Relaxed structures from a DFT study of interstitial O in a stack of monoclinic HfO2(001) between TaC(001) electrodes

They can include metastable forms and reference structures, such as a clean host or a free molecule. Learned potentials proposed many of the starting structures, and made any amorphous part.

A periodic cell (C65Hf60O121Ta65), relaxed in r2SCAN:
311
Lattice="11.465 0 0 0.1213 11.555 0 0.0955 0.932 28.1631" pbc="T T T"
Ta 11.293 0.513 0.042
C 3.806 3.587 0.004
C 1.194 5.444 0.033
C 3.07 8.113 0.016
Ta 5.129 8.655 0.043
Ta 9.726 9.39 0.019
C 9.115 0.097 0.06
Ta 4.198 1.393 0.083
Ta 8.75 2.407 0.079
Ta 1.553 3.175 0.084
Ta 6.061 3.98 0.086
Ta 3.388 5.729 0.069
Ta 7.84 6.689 0.079
C 10.065 7.242 0.071
Ta 0.879 7.668 0.092
Ta 2.552 10.363 0.082
C 4.806 10.756 0.109
Ta 7.094 11.259 0.088
Ta 10.483 5.097 0.177
C 11.313 0.541 2.24
C 4.267 1.412 2.233
Ta 6.512 1.863 2.2
Ta 10.872 2.724 2.231
C 1.626 3.196 2.242
Ta 3.841 3.641 2.248
C 6.05 4.077 2.246
C 10.478 4.994 2.247
C 3.435 5.854 2.233
Ta 5.621 6.294 2.155
C 7.843 6.762 2.23
C 0.824 7.649 2.231
C 5.235 8.534 2.231
Ta 7.453 8.976 2.173
C 9.65 9.427 2.222
C 7.032 11.196 2.247
Ta 2.04 0.996 2.256
C 8.694 2.318 2.251
Ta 8.232 4.558 2.271
Ta 1.267 5.394 2.273
Ta 10.055 7.25 2.278
Ta 3.046 8.069 2.252
Ta 0.372 9.903 2.26
C 2.602 10.309 2.259
Ta 4.817 10.745 2.284
Ta 9.251 11.621 2.255
Ta 6.065 4.086 4.446
Ta 3.456 5.865 4.441
C 5.645 6.301 4.446
Ta 7.834 6.751 4.448
C 3.029 8.076 4.443
Ta 11.329 0.552 4.465
C 2.07 0.974 4.465
Ta 4.299 1.408 4.454
C 6.485 1.861 4.454
Ta 8.688 2.32 4.466
C 10.903 2.756 4.497
Ta 1.619 3.194 4.457
C 3.853 3.629 4.459
C 8.275 4.533 4.455
Ta 10.489 4.974 4.456
C 1.226 5.413 4.475
C 10.067 7.203 4.486
Ta 0.819 7.631 4.464
Ta 5.253 8.527 4.477
C 7.449 8.972 4.454
Ta 9.65 9.411 4.472
C 0.402 9.867 4.453
Ta 2.602 10.29 4.475
C 4.819 10.747 4.463
Ta 7.032 11.191 4.461
C 9.241 11.651 4.461
Ta 8.279 4.533 6.639
Ta 3.046 8.02 6.629
Ta 0.361 9.86 6.639
Ta 4.872 10.732 6.641
C 11.342 0.529 6.703
Ta 2.088 1.022 6.671
C 4.282 1.409 6.666
Ta 6.48 1.868 6.708
C 8.701 2.31 6.67
C 1.65 3.192 6.708
Ta 3.831 3.654 6.666
C 6.06 4.079 6.659
C 10.487 4.979 6.707
Ta 1.246 5.379 6.685
C 3.444 5.848 6.691
Ta 5.659 6.295 6.734
C 7.859 6.743 6.664
Ta 10.032 7.205 6.708
C 0.807 7.626 6.683
C 5.25 8.517 6.68
Ta 7.479 8.978 6.742
C 9.659 9.422 6.666
C 2.616 10.291 6.679
C 7.046 11.199 6.655
Ta 9.246 11.633 6.67
Ta 10.911 2.751 6.8
Ta 2.608 10.202 8.726
Ta 4.233 1.308 8.832
Ta 8.705 2.324 8.821
Ta 6.021 4.008 8.82
C 8.272 4.519 8.84
Ta 7.87 6.601 8.836
Ta 0.834 7.627 8.828
Ta 5.215 8.596 8.817
Ta 9.731 9.526 8.822
Ta 7.064 11.288 8.812
Ta 11.405 0.526 8.851
C 2.134 0.965 8.915
C 6.467 1.868 8.936
Ta 1.68 3.224 8.913
C 3.841 3.623 8.869
Ta 10.512 4.951 8.87
Ta 3.41 5.884 8.893
C 3.021 8.045 8.851
C 0.438 9.853 8.858
C 4.814 10.718 8.918
C 9.281 11.661 8.914
C 1.232 5.407 8.977
C 5.657 6.265 8.986
C 10.009 7.168 9.009
C 7.49 9.04 8.973
C 10.891 2.736 9.17
O 4.396 1.476 10.94
O 7.814 6.554 10.929
O 0.281 7.735 10.909
O 5.696 8.412 10.95
O 8.395 2.456 10.976
O 9.67 9.658 11.001
O 0.951 11.669 10.979
Hf 6.403 1.889 11.144
O 1.727 2.958 11.125
O 6.036 4.018 11.131
O 3.71 5.713 11.057
O 7.077 11.39 11.059
Hf 5.787 6.042 11.158
Hf 7.548 9.46 11.18
O 10.3 5.057 11.297
O 2.973 8.764 11.283
Hf 10.188 3.01 11.416
Hf 9.802 7.011 11.398
Hf 2.551 1.056 11.646
Hf 10.975 10.831 11.996
Hf 2.705 4.372 12.218
Hf 1.587 7.925 12.305
O 10.295 1.165 12.386
Hf 4.527 9.115 12.426
O 8.467 8.265 12.596
O 3.639 10.934 12.62
O 1.689 5.994 12.76
O 3.268 2.495 13.188
O 5.453 7.214 13.201
O 0.813 9.624 13.166
O 6.425 9.803 13.288
O 1.507 0.633 13.504
O 6.026 1.557 13.506
O 9.268 3.148 13.466
O 11.028 7.29 13.466
O 4.219 4.826 13.626
O 1.08 3.862 13.775
O 8.131 6.058 13.883
O 3.238 8.453 13.894
O 10.158 10.757 13.903
Hf 7.336 7.863 14.201
Hf 9.57 1.244 14.329
Hf 4.941 3.093 14.415
Hf 2.493 10.55 14.368
Hf 0.445 5.71 14.463
Hf 6.291 11.348 14.673
Hf 1.717 2.233 14.759
Hf 8.531 4.43 14.845
Hf 4.168 6.625 14.811
Hf 10.864 9.021 14.798
O 11.214 1.757 15.225
O 6.592 3.953 15.206
O 4.34 11.031 15.156
O 2.123 6.303 15.292
O 8.934 8.554 15.265
O 8.175 11.772 15.441
O 10.487 4.753 15.679
O 1.317 9.391 15.737
O 3.595 2.448 15.777
O 6.008 6.996 15.779
O 6.659 9.58 16.003
O 8.944 2.556 16.062
O 11.32 7.196 16.099
O 2.126 11.854 16.055
O 4.382 4.948 16.212
O 5.816 1.044 16.391
O 3.712 7.843 16.522
O 10.513 10.154 16.536
O 1.333 3.3 16.564
O 8.238 5.476 16.673
Hf 10.799 2.871 17.019
Hf 1.73 7.486 17.03
Hf 8.529 9.738 16.962
Hf 3.994 12.085 17.01
Hf 6.242 5.167 17.093
Hf 7.571 1.569 17.302
Hf 9.975 6.204 17.427
Hf 5.431 8.486 17.378
Hf 0.811 10.779 17.384
Hf 3.074 3.894 17.464
O 11.299 1.063 17.797
O 4.519 10.305 17.788
O 6.764 3.374 17.881
O 2.216 5.725 17.904
O 9.078 8.007 17.869
O 8.589 11.458 18.196
O 3.923 2.165 18.35
O 10.87 4.513 18.357
O 6.307 6.799 18.419
O 1.746 9.119 18.351
O 7.102 9.348 18.637
O 2.521 11.638 18.636
O 9.338 2.433 18.655
O 0.202 7.043 18.711
O 4.817 4.692 18.815
O 6.493 1.195 19.111
O 11.194 10.433 19.147
O 1.964 3.541 19.229
O 4.328 8.141 19.18
O 8.904 5.855 19.265
Hf 10.188 0.703 19.577
Hf 3.414 9.951 19.61
Hf 5.708 3.004 19.709
Hf 1.114 5.378 19.669
Hf 7.991 7.678 19.689
Hf 2.454 1.716 19.996
Hf 9.399 4.062 20.022
Hf 7.138 10.991 19.985
Hf 4.878 6.404 20.098
Hf 0.227 8.688 20.07
O 5.154 10.624 20.421
O 0.447 1.315 20.465
O 2.893 5.958 20.516
O 9.724 8.284 20.543
O 7.454 3.556 20.622
O 9.018 11.188 20.81
O 4.305 2.062 20.916
O 11.26 4.306 20.979
O 2.121 8.955 20.965
O 6.753 6.602 21.057
O 2.883 11.429 21.247
O 9.654 2.15 21.258
O 0.634 6.752 21.337
O 7.442 9.126 21.253
O 5.235 4.441 21.52
O 2.051 2.792 21.808
O 4.468 7.577 21.793
O 11.305 9.855 21.782
O 6.774 12.226 21.773
O 9.048 5.112 21.879
Hf 9.271 9.517 22.248
Hf 11.531 2.373 22.288
Hf 2.54 7.085 22.269
Hf 4.816 11.615 22.256
Hf 7.116 4.811 22.371
Hf 8.275 1.516 22.609
Hf 3.739 3.398 22.59
Hf 1.585 10.497 22.634
Hf 10.869 5.617 22.706
Hf 6.131 8.226 22.827
O 5.659 10.107 23.134
O 3.266 5.355 23.157
O 10.181 7.663 23.198
O 0.807 12.316 23.297
O 9.117 11.332 23.403
O 4.527 1.719 23.48
O 7.239 3.077 23.512
O 0.243 3.96 23.562
O 2.27 8.745 23.557
O 6.938 6.345 23.774
O 8.009 8.877 23.845
O 3.336 11.085 23.826
O 9.951 2.105 23.863
O 1.108 6.454 23.931
O 0.206 10.144 24.31
O 9.697 5.23 24.444
O 4.864 7.967 24.428
O 2.811 3.234 24.499
Hf 8.846 7.07 24.703
Hf 0.374 8.205 24.764
Hf 10.615 11.761 24.82
Hf 2.343 5.15 25.021
Hf 3.274 1.341 25.093
Hf 3.471 9.474 25.317
Hf 10.604 3.515 25.421
Hf 5.664 6.715 25.845
O 10.431 7.391 25.819
Hf 6.727 2.741 25.924
Hf 7.451 10.151 25.9
O 7.187 12.173 25.944
O 11.295 1.616 26.027
O 6.141 4.776 25.997
O 3.602 6.344 26.017
O 9.528 10.513 26.019
O 4.71 2.113 26.126
O 8.721 3.169 26.123
O 0.924 4.361 26.104
O 7.55 7.792 26.095
O 1.708 8.6 26.11
O 5.364 9.782 26.099
O 2.837 11.25 26.168
C 2.148 1.928 28.09
C 6.597 2.772 28.13
C 8.377 5.494 28.147
C 5.693 7.173 28.059
C 7.521 9.945 28.073
C 0.495 10.803 28.13
C 10.945 3.7 28.157

A periodic cell (C65Hf60O121Ta65), relaxed in r2SCAN:
311
Lattice="11.465 0 0 0.1213 11.555 0 0.0955 0.932 28.1631" pbc="T T T"
Ta 11.366 0.505 0.02
C 10.923 2.74 0.037
C 3.887 3.554 0.046
Ta 5.221 8.639 0.036
C 9.189 0.074 0.061
Ta 4.277 1.383 0.092
Ta 8.828 2.352 0.086
Ta 1.617 3.153 0.101
Ta 6.163 3.941 0.091
C 1.298 5.405 0.069
Ta 3.496 5.665 0.08
Ta 7.882 6.639 0.052
C 3.174 8.086 0.057
Ta 9.735 9.412 0.098
Ta 2.649 10.347 0.061
C 4.896 10.735 0.12
Ta 7.135 11.243 0.095
Ta 10.566 5.047 0.194
Ta 1.106 7.59 0.198
C 11.387 0.509 2.233
C 4.341 1.383 2.248
Ta 6.577 1.842 2.217
Ta 5.71 6.256 2.181
C 7.923 6.736 2.22
Ta 10.124 7.232 2.22
C 5.317 8.51 2.238
Ta 7.522 8.943 2.181
Ta 0.452 9.874 2.241
Ta 2.116 0.962 2.257
C 8.765 2.289 2.264
Ta 10.948 2.679 2.261
C 1.701 3.16 2.252
Ta 3.925 3.599 2.277
C 6.128 4.05 2.259
Ta 8.309 4.533 2.281
C 10.554 4.968 2.254
Ta 1.346 5.355 2.308
C 3.519 5.817 2.255
C 0.901 7.616 2.296
Ta 3.143 8.042 2.283
C 9.72 9.405 2.256
C 2.678 10.281 2.264
Ta 4.878 10.731 2.3
C 7.101 11.168 2.252
Ta 9.326 11.594 2.265
Ta 7.914 6.726 4.448
Ta 11.399 0.514 4.473
C 2.134 0.944 4.474
Ta 4.362 1.378 4.467
C 6.553 1.835 4.466
Ta 8.756 2.297 4.483
C 10.968 2.726 4.51
Ta 1.685 3.165 4.473
C 3.92 3.603 4.477
Ta 6.135 4.053 4.462
C 8.344 4.508 4.463
Ta 10.552 4.96 4.471
C 1.295 5.385 4.493
Ta 3.525 5.84 4.469
C 5.716 6.277 4.459
C 10.135 7.174 4.481
Ta 0.875 7.603 4.474
C 3.102 8.047 4.465
Ta 5.326 8.506 4.493
C 7.518 8.947 4.461
Ta 9.721 9.373 4.46
C 0.469 9.839 4.456
Ta 2.668 10.258 4.489
C 4.886 10.72 4.474
Ta 7.102 11.171 4.471
C 9.306 11.625 4.473
Ta 8.337 4.515 6.647
Ta 3.102 8.002 6.643
C 11.401 0.503 6.71
Ta 2.14 0.992 6.688
C 4.339 1.383 6.681
Ta 6.544 1.85 6.719
C 8.761 2.287 6.682
C 1.708 3.166 6.717
Ta 3.892 3.626 6.676
C 6.119 4.057 6.673
C 10.545 4.955 6.716
Ta 1.302 5.356 6.692
C 3.503 5.824 6.708
Ta 5.72 6.275 6.733
C 7.92 6.72 6.671
Ta 10.093 7.191 6.733
C 0.865 7.604 6.695
C 5.311 8.494 6.687
Ta 7.541 8.951 6.745
C 9.72 9.399 6.669
Ta 0.42 9.84 6.656
C 2.676 10.267 6.692
Ta 4.93 10.705 6.65
C 7.106 11.177 6.668
Ta 9.316 11.603 6.684
Ta 10.969 2.723 6.795
Ta 2.665 10.173 8.744
Ta 4.287 1.285 8.845
Ta 8.755 2.305 8.831
Ta 6.068 3.986 8.832
Ta 7.923 6.578 8.847
Ta 0.881 7.603 8.843
Ta 5.276 8.576 8.822
Ta 9.777 9.493 8.839
Ta 7.122 11.278 8.82
Ta 11.453 0.503 8.871
C 2.187 0.94 8.934
Ta 1.731 3.206 8.921
C 3.893 3.603 8.879
C 8.325 4.503 8.851
Ta 10.564 4.945 8.871
Ta 3.451 5.865 8.901
C 3.077 8.02 8.859
C 0.491 9.83 8.871
C 4.869 10.697 8.927
C 9.335 11.643 8.932
C 6.515 1.85 8.95
C 1.282 5.387 8.99
C 5.707 6.245 8.995
C 10.055 7.152 9.008
C 7.538 9.022 8.978
C 10.934 2.723 9.181
O 4.425 1.462 10.95
O 7.844 6.558 10.931
O 0.305 7.705 10.902
O 8.416 2.45 10.97
O 5.708 8.409 10.954
O 9.698 9.615 11.018
O 0.926 11.705 10.975
O 1.762 2.964 11.108
O 6.075 4.011 11.144
O 3.746 5.696 11.056
O 7.123 11.384 11.074
Hf 6.426 1.877 11.172
Hf 5.816 6.031 11.18
Hf 7.558 9.444 11.192
O 10.323 5.071 11.336
O 2.949 8.79 11.267
Hf 9.824 7.029 11.43
Hf 10.186 3.031 11.451
Hf 2.556 1.059 11.639
Hf 10.96 10.857 12.005
Hf 2.703 4.384 12.224
Hf 1.581 7.947 12.318
O 10.289 1.191 12.404
Hf 4.51 9.121 12.414
O 8.448 8.268 12.612
O 3.623 10.942 12.617
O 1.701 6.016 12.762
O 3.246 2.494 13.184
O 5.412 7.215 13.19
O 0.776 9.639 13.158
O 6.394 9.805 13.289
O 10.994 7.298 13.433
O 1.481 0.644 13.487
O 6.022 1.56 13.491
O 9.211 3.164 13.455
O 4.199 4.816 13.637
O 1.039 3.871 13.739
O 8.065 6.071 13.88
O 3.21 8.476 13.88
O 10.118 10.779 13.9
Hf 7.284 7.878 14.213
Hf 9.515 1.262 14.332
Hf 4.912 3.072 14.421
Hf 0.403 5.717 14.442
Hf 2.46 10.567 14.367
Hf 6.253 11.349 14.687
Hf 1.669 2.248 14.752
Hf 8.47 4.444 14.843
Hf 4.122 6.633 14.814
Hf 10.808 9.039 14.799
O 11.164 1.785 15.203
O 6.532 3.97 15.207
O 4.294 11.059 15.156
O 2.067 6.328 15.28
O 8.876 8.593 15.251
O 8.132 11.769 15.452
O 10.431 4.775 15.65
O 1.263 9.421 15.72
O 3.537 2.477 15.776
O 5.955 7.022 15.775
O 8.88 2.57 16.04
O 6.593 9.604 16.004
O 2.075 11.882 16.042
O 11.254 7.217 16.062
O 4.321 4.991 16.219
O 5.763 1.088 16.369
O 1.272 3.332 16.543
O 3.649 7.872 16.507
O 10.459 10.147 16.549
O 8.178 5.471 16.675
Hf 3.816 0.564 17.011
Hf 10.734 2.907 17.003
Hf 1.658 7.527 17.011
Hf 8.46 9.768 16.965
Hf 6.176 5.19 17.102
Hf 7.515 1.601 17.318
Hf 9.908 6.238 17.415
Hf 5.353 8.514 17.389
Hf 0.75 10.823 17.382
Hf 3.008 3.935 17.464
O 11.205 1.092 17.756
O 8.946 8.002 17.817
O 4.454 10.339 17.79
O 6.684 3.396 17.883
O 2.146 5.769 17.886
O 8.53 11.482 18.197
O 3.86 2.199 18.349
O 10.798 4.543 18.339
O 1.673 9.155 18.329
O 6.223 6.824 18.416
O 9.249 2.47 18.621
O 7.016 9.384 18.644
O 2.453 11.68 18.616
O 11.58 7.095 18.657
O 4.734 4.718 18.809
O 6.417 1.212 19.118
O 1.908 3.592 19.219
O 4.249 8.172 19.184
O 11.166 10.515 19.172
O 8.851 5.901 19.277
Hf 10.097 0.748 19.56
Hf 1.035 5.43 19.644
Hf 3.323 9.987 19.612
Hf 5.605 3.027 19.711
Hf 7.884 7.698 19.678
Hf 2.374 1.756 19.989
Hf 9.314 4.092 20.021
Hf 11.587 8.72 20.048
Hf 7.029 11.014 20.01
Hf 4.779 6.423 20.118
O 0.364 1.434 20.379
O 9.589 8.473 20.391
O 5.049 10.664 20.442
O 2.79 5.989 20.526
O 7.365 3.545 20.61
O 8.908 11.27 20.834
O 4.227 2.066 20.93
O 2.01 8.996 20.935
O 11.197 4.373 20.961
O 6.686 6.591 21.043
O 9.574 2.181 21.207
O 0.496 6.843 21.243
O 2.767 11.458 21.222
O 7.304 9.15 21.286
O 5.157 4.443 21.493
O 1.983 2.83 21.81
O 4.401 7.573 21.798
O 6.66 12.196 21.832
O 8.977 5.004 21.895
O 11.189 9.795 21.853
Hf 11.439 2.48 22.213
Hf 9.158 9.505 22.237
Hf 2.394 7.166 22.279
Hf 4.657 11.698 22.265
Hf 7.048 4.805 22.354
Hf 8.205 1.503 22.56
Hf 3.649 3.477 22.619
Hf 1.496 10.471 22.633
Hf 10.832 5.74 22.694
O 9.688 7.531 22.845
Hf 6.001 8.252 22.83
O 0.468 0.78 23.125
O 3.267 5.432 23.17
O 5.307 10.082 23.193
O 2.493 8.875 23.431
O 9.049 11.358 23.417
O 4.474 1.817 23.51
O 7.176 3.059 23.541
O 0.186 4.008 23.547
O 9.871 2.194 23.802
O 6.837 6.349 23.756
O 1.052 6.504 23.756
O 3.143 11.327 23.813
O 7.861 9.006 23.922
O 0.348 10.298 24.415
O 2.744 3.345 24.546
O 9.636 5.248 24.459
O 4.843 7.926 24.485
Hf 8.76 7.068 24.589
Hf 10.631 11.915 24.669
Hf 2.222 5.322 24.965
Hf 3.244 1.458 25.149
Hf 3.521 9.555 25.113
Hf 10.597 3.593 25.357
O 10.428 7.51 25.466
Hf 5.665 6.678 25.84
Hf 7.469 10.129 25.849
Hf 6.775 2.734 25.862
Hf 11.357 9.079 25.95
O 7.264 12.15 25.939
O 11.31 1.659 25.983
O 6.214 4.754 26.018
O 1.842 8.681 26.029
O 9.7 10.464 25.979
O 4.771 2.14 26.14
O 8.755 3.151 26.142
O 0.865 4.452 26.108
O 3.624 6.273 26.065
O 7.57 7.745 26.104
O 5.455 9.771 26.091
O 3.008 11.276 26.198
C 2.218 1.905 28.067
C 6.668 2.745 28.131
C 5.765 7.141 28.079
C 10.277 8.155 28.138
C 7.606 9.916 28.064
C 0.578 10.744 28.087
C 8.456 5.462 28.156
